Relaxed structures: amorphous C60B18N17H5 at 2.433 g/cm³

A learned potential made each cell by melting and quenching, and DFT then relaxed it at 0 K.

A cell of the glass, at a fixed density (B19C63H5N18), relaxed in r2SCAN+rVV10:
105
Lattice="9.4059 0 0 0 9.4059 0 0 0 9.4059" pbc="T T T"
C 0.259 8.147 0.048
C 6.785 8.611 0.011
C 2.349 1.404 0.324
C 1.053 2.155 0.28
C 7.687 0.052 0.632
C 0.254 4.98 0.637
C 2.102 9.365 0.572
C 6.051 2.004 0.742
B 4.188 4.876 0.875
C 9.204 6.263 0.929
N 4.045 6.435 0.85
H 3.011 1.799 1.094
C 8.941 8.882 1.062
C 7.262 1.258 1.163
H 2.034 4.641 1.171
C 0.377 2.591 1.536
C 6.082 3.253 1.571
N 2.918 4.332 1.561
B 8.258 2.286 1.7
C 0.221 4.074 1.715
C 5.355 4.425 1.785
C 2.217 9.119 1.939
C 4.047 7.11 2.08
C 9.138 6.844 2.201
C 8.767 8.242 2.248
C 7.263 3.175 2.335
C 3.303 8.307 2.439
B 7.083 0.565 2.618
C 1.838 0.734 2.901
B 0.832 1.887 2.909
B 2.978 4.198 2.891
C 5.623 5.28 2.91
C 9.363 4.615 3.011
C 4.87 6.513 3.103
N 7.819 8.813 3.085
C 9.228 5.961 3.241
N 6.237 1.103 3.647
C 3.65 9.002 3.606
C 7.302 3.619 3.702
C 2.765 0.63 3.946
C 6.5 4.867 3.914
C 8.806 3.759 4.109
C 0.299 2.543 4.189
N 3.13 4.097 4.185
H 9.025 6.269 4.247
B 6.79 2.241 4.311
C 4.964 7.095 4.402
B 7.7 8.684 4.501
C 4.202 8.325 4.741
C 6.408 0.285 4.874
N 1.798 7.674 4.902
C 6.709 5.603 5.088
C 2.886 1.255 5.266
B 3.496 3.774 5.375
C 5.809 6.656 5.391
N 8.653 8.106 5.381
C 0.717 2.507 5.528
C 8.725 4.316 5.501
C 2.873 8.03 5.513
C 5.044 9.359 5.515
N 6.919 1.492 5.635
B 0.572 7.498 5.605
C 4.168 1.214 5.776
C 7.81 5.281 5.906
C 1.825 1.825 6.09
C 0.076 3.533 6.339
H 2.795 5.916 6.321
N 3.915 3.563 6.656
B 8.135 8.321 6.728
B 7.854 1.387 6.81
B 6.134 2.205 6.752
B 5.806 7.313 6.843
N 5.307 8.823 6.816
C 4.607 2.197 6.851
N 2.869 8.352 6.878
C 1.959 5.81 7.004
C 0.832 6.727 6.99
N 8.438 0.217 7.268
C 7.844 5.821 7.288
C 7.285 7.223 7.429
C 1.868 1.907 7.495
B 4.08 8.775 7.549
N 7.21 2.417 7.608
B 1.775 7.912 7.662
C 9.373 3.576 7.864
B 3.447 4.224 7.918
C 9.23 6.083 7.947
N 5.02 6.424 7.859
N 2.032 4.923 7.965
B 7.765 3.625 8.082
N 7.004 4.848 8.117
C 4.253 1.659 8.231
B 5.568 5.139 8.248
H 8.518 0.301 8.274
C 2.914 1.564 8.391
C 0.806 2.446 8.371
C 0.532 4.827 8.539
N 4.444 4.349 8.878
C 7.382 7.458 8.859
B 4.449 7.052 9.038
N 4.365 8.516 8.951
C 8.816 7.012 9.107
C 1.519 8.424 9.051
C 5.499 9.226 9.241
C 5.266 1.269 9.264

A cell of the glass, at a fixed density (B19C63H5N18), relaxed in r2SCAN+rVV10:
105
Lattice="9.4059 0 0 0 9.4059 0 0 0 9.4059" pbc="T T T"
C 7.809 1.253 0.079
B 8.965 4.064 0.104
C 8.405 7.543 0.114
B 3.348 9.281 0.269
C 9.254 6.51 0.497
N 3.448 7.841 0.527
C 6.864 0.132 0.726
C 9.229 1.616 0.718
H 6.716 5.736 0.905
N 3.108 5.535 1.043
N 0.615 0.406 1.121
C 2.191 3.122 1.211
C 7.765 8.343 1.184
N 3.239 0.745 1.434
H 5.535 3.554 1.624
B 3.096 6.833 1.642
C 9.083 3.943 1.679
N 5.91 0.55 1.84
B 2.812 4.367 1.79
C 6.569 6.142 1.886
C 0.068 6.429 1.892
B 9.066 8.945 1.942
C 9.238 2.525 2.009
B 1.806 0.819 2.108
B 4.428 1.077 2.122
C 7.052 7.415 2.155
C 1.407 2.494 2.305
C 9.251 5.11 2.494
N 0.332 7.607 2.542
C 5.555 3.934 2.643
B 5.758 8.873 2.747
C 6.004 5.27 2.858
N 4.555 8.312 2.996
N 8.563 0.382 3.093
N 2.439 4.354 3.213
B 1.546 7.955 3.208
B 8.813 1.74 3.301
C 2.762 6.894 3.26
N 1.855 9.354 3.424
C 4.315 1.866 3.547
C 1.621 3.278 3.527
C 6.925 7.955 3.49
C 5.057 3.096 3.701
C 3.769 7.798 3.82
C 9.059 5.244 3.868
B 2.581 5.516 4.036
B 7.652 9.228 3.965
C 5.932 5.804 4.177
C 6.384 7.111 4.491
C 2.602 0.277 4.662
C 3.528 1.458 4.663
C 0.839 3.203 4.715
C 9.072 2.256 4.753
N 8.728 5.815 4.862
C 5.175 3.602 5.011
C 3.548 8.448 5.116
C 5.557 4.929 5.193
H 0.595 0.285 5.365
C 7.497 0.39 5.364
N 2.369 5.251 5.443
H 4.484 8.852 5.506
C 8.393 1.491 5.741
B 1.279 4.288 5.716
C 6.45 7.584 5.819
C 1.558 0.316 5.856
C 3.75 1.968 6.016
C 2.81 7.674 6.137
C 4.711 2.908 6.156
B 9.078 5.917 6.295
C 7.007 8.857 6.252
C 5.704 5.389 6.488
B 2.682 6.179 6.516
C 1.738 8.381 6.524
N 0.418 4.807 6.778
C 6.201 6.637 6.778
C 1.596 1.35 6.965
N 8.673 1.462 7.132
C 9.015 7.226 7.191
C 2.987 1.671 7.362
C 0.639 8.07 7.38
C 0.528 1.87 7.639
C 5.096 3.273 7.57
C 5.847 4.509 7.557
C 7.218 8.968 7.713
N 2.412 5.785 7.905
C 7.989 0.74 8.045
B 1.049 5.336 8.012
B 6.644 6.628 8.25
C 7.939 7.602 8.173
H 0.543 8.792 8.197
C 3.735 0.638 8.265
C 5.752 2.124 8.307
C 2.939 2.887 8.317
C 5.091 0.818 8.407
N 3.919 3.716 8.399
C 6.734 4.933 8.518
N 5.509 7.52 8.892
B 6.001 9.029 8.864
C 0.514 2.496 8.997
C 6.927 2.452 8.996
B 3.398 5.726 8.981
C 7.45 3.823 9.065
N 0.144 5.401 9.099
C 4.322 7.06 9.125
C 1.881 2.879 9.314

A cell of the glass, at a fixed density (B19C63H6N17), relaxed in r2SCAN+rVV10:
105
Lattice="9.3723 0 0 0 9.3723 0 0 0 9.3723" pbc="T T T"
C 6.099 0.196 0.171
C 0.562 4.971 0.248
C 8.86 4.052 0.331
N 4.162 5.924 0.282
C 7.747 1.92 0.372
B 3.454 1.599 0.455
B 5.55 6.023 0.513
B 1.186 7.391 0.607
C 0.267 6.174 0.802
C 7.797 4.695 0.874
C 8.178 6.151 1.061
N 2.461 7.501 1.142
B 3.445 8.598 1.219
C 6.919 2.456 1.422
H 1.691 4.338 1.436
C 6.807 3.907 1.497
B 3.376 6.403 1.536
C 6.062 0.052 1.721
N 2.73 1.752 1.651
C 5.945 6.102 2.057
C 4.77 8.52 2.148
C 6.152 1.577 2.25
N 2.359 4.185 2.182
B 7.458 6.985 2.245
C 7.276 8.595 2.221
H 0.532 2.321 2.324
B 2.979 2.964 2.375
C 6.027 4.615 2.4
C 4.823 7.037 2.502
C 3.032 5.295 2.583
B 2.623 0.685 2.706
H 8.557 4.352 2.668
N 3.592 9.05 2.77
C 8.296 9.169 2.976
C 8.383 1.217 3.417
C 0.383 2.047 3.375
C 5.376 2.256 3.398
N 8.544 6.922 3.422
C 3.866 2.823 3.609
C 5.813 3.833 3.659
C 8.62 4.442 3.741
C 3.822 5.331 3.71
C 9.073 8.164 3.714
C 4.488 6.591 3.798
C 1.596 1.148 3.879
C 8.881 5.812 4.14
H 2.638 8.137 4.104
H 6.779 7.766 4.228
B 0.326 3.39 4.269
C 4.416 4.092 4.284
B 7.204 4.102 4.446
C 3.02 1.932 4.53
C 5.384 1.377 4.619
C 7.838 1.202 4.766
N 2.017 7.716 4.813
C 0.725 8.365 4.93
C 4.983 7.096 5.03
C 4.132 1.092 5.137
C 6.327 7.444 5.146
C 0.925 0.547 5.183
C 6.544 1.04 5.32
N 0.043 6 5.33
N 1.212 3.717 5.367
H 4.426 4.049 5.365
C 8.906 1.03 5.604
B 2.331 2.667 5.794
N 7.245 4.173 5.85
B 2.612 6.871 5.806
B 1.042 5.061 5.873
B 9.31 7.403 5.902
C 4.097 6.854 6.083
C 4.049 0.494 6.419
C 1.649 1.136 6.433
B 6.948 7.323 6.518
C 6.41 0.67 6.705
C 6.505 3.845 6.748
N 1.917 5.922 6.703
N 3.434 3.202 6.77
N 8.36 7.592 6.938
C 2.788 0.459 7.021
C 8.715 1.001 6.971
C 5.158 0.364 7.267
C 4.598 6.636 7.349
C 7.489 0.831 7.581
C 0.633 1.054 7.621
C 5.976 6.843 7.567
B 4.534 3.022 7.723
N 5.883 3.483 7.72
C 2.509 5.587 7.921
B 2.807 2.986 8.006
N 1.449 3.261 8.223
C 2.603 0.075 8.333
C 3.716 6.087 8.343
B 8.658 7.688 8.352
C 1.183 9.311 8.444
C 0.517 2.316 8.484
C 5.018 0.088 8.692
B 1.592 4.608 8.659
C 6.486 6.466 8.796
C 7.236 0.846 9.003
N 3.843 2.67 8.967
N 0.513 8.315 9
C 7.742 6.845 9.195
C 3.677 0.067 9.3
C 8.843 2.696 9.294

A cell of the glass, at a fixed density (B19C63H5N18), relaxed in r2SCAN+rVV10:
105
Lattice="9.4059 0 0 0 9.4059 0 0 0 9.4059" pbc="T T T"
C 6.084 0.297 0.24
C 4.399 3.594 0.21
H 4.753 2.57 0.401
C 0.461 5.269 0.571
B 1.786 9.042 0.638
H 1.434 1.34 0.727
C 0.804 6.618 0.654
C 1.81 2.358 0.889
C 5.058 6.244 0.873
C 5.25 7.595 0.987
C 5.682 0.941 1.461
N 7.113 3.424 1.481
C 0.664 2.981 1.626
C 4.137 4.177 1.574
C 0.677 4.434 1.685
C 1.531 7.013 1.768
C 4.3 5.498 1.873
B 6.649 2.088 2.035
N 1.618 8.381 1.972
B 2.731 2.32 2.131
B 7.406 4.66 2.135
C 4.631 8.274 2.074
C 4.734 0.266 2.247
N 3.772 3.214 2.508
C 0.195 2.254 2.646
N 7.577 5.862 2.582
C 2.082 6.099 2.653
B 0.409 8.918 2.68
C 1.431 4.877 2.8
N 8.407 8.419 2.892
C 0.947 0.99 2.977
N 2.286 1.244 3.009
C 3.529 6.221 3.102
C 3.931 7.652 3.093
N 7.2 1.511 3.269
B 7.638 7.052 3.336
B 7.828 0.191 3.549
B 3.644 0.621 3.462
B 4.56 2.952 3.715
C 8.979 2.906 3.792
C 1.558 4.228 4.125
N 3.46 8.618 4.118
N 4.346 1.706 4.334
C 7.698 2.417 4.325
C 5.64 3.975 4.272
C 0.383 3.582 4.628
C 3.637 5.472 4.592
H 1.35 7.866 4.587
C 5.104 5.212 4.669
N 6.965 7.124 4.673
C 6.853 3.624 4.836
C 4.603 8.359 4.866
N 5.654 9.139 4.855
N 8.035 0.105 5.026
C 2.633 4.433 4.953
H 9.245 6.979 4.968
B 5.394 1.122 5.083
C 5.84 6.351 5.21
C 0.562 7.714 5.329
B 6.875 8.457 5.439
C 7.807 1.503 5.554
N 4.721 7.264 5.636
B 3.454 6.579 5.717
C 9.247 8.995 5.754
C 0.689 0.823 5.902
C 0.138 3.358 6.069
N 7.152 4.226 6.121
C 6.409 1.592 6.182
C 1.956 0.796 6.265
C 9.049 1.901 6.314
C 2.602 3.89 6.333
B 6.078 5.357 6.606
C 1.123 7.202 6.621
N 3.103 0.578 6.716
C 1.398 3.333 6.793
C 2.389 6.809 6.8
B 8.47 4.363 6.905
B 6.26 2.975 6.97
C 6.885 8.606 7.056
C 6.475 0.558 7.256
C 3.633 3.854 7.302
C 5.095 4.121 7.272
B 8.631 8.616 7.252
C 8.975 5.766 7.649
C 9.392 7.19 7.683
B 0.065 1.561 7.794
H 2.695 6.528 7.815
C 1.204 2.608 7.98
C 6.162 6.358 7.955
B 3.092 0.192 8.059
C 6.341 7.722 8.125
N 9.205 0.218 8.278
C 6.642 2.459 8.411
C 6.345 1.116 8.522
N 8.333 3.95 8.527
C 3.273 3.489 8.627
C 5.282 4.376 8.754
C 9.135 5.012 8.8
C 2.111 2.855 8.973
C 5.581 5.665 9.076
C 0.399 7.556 9.074
C 0.455 8.938 9.246
N 2.965 9.239 9.283
B 7.343 3.37 9.38
C 5.932 8.328 9.387
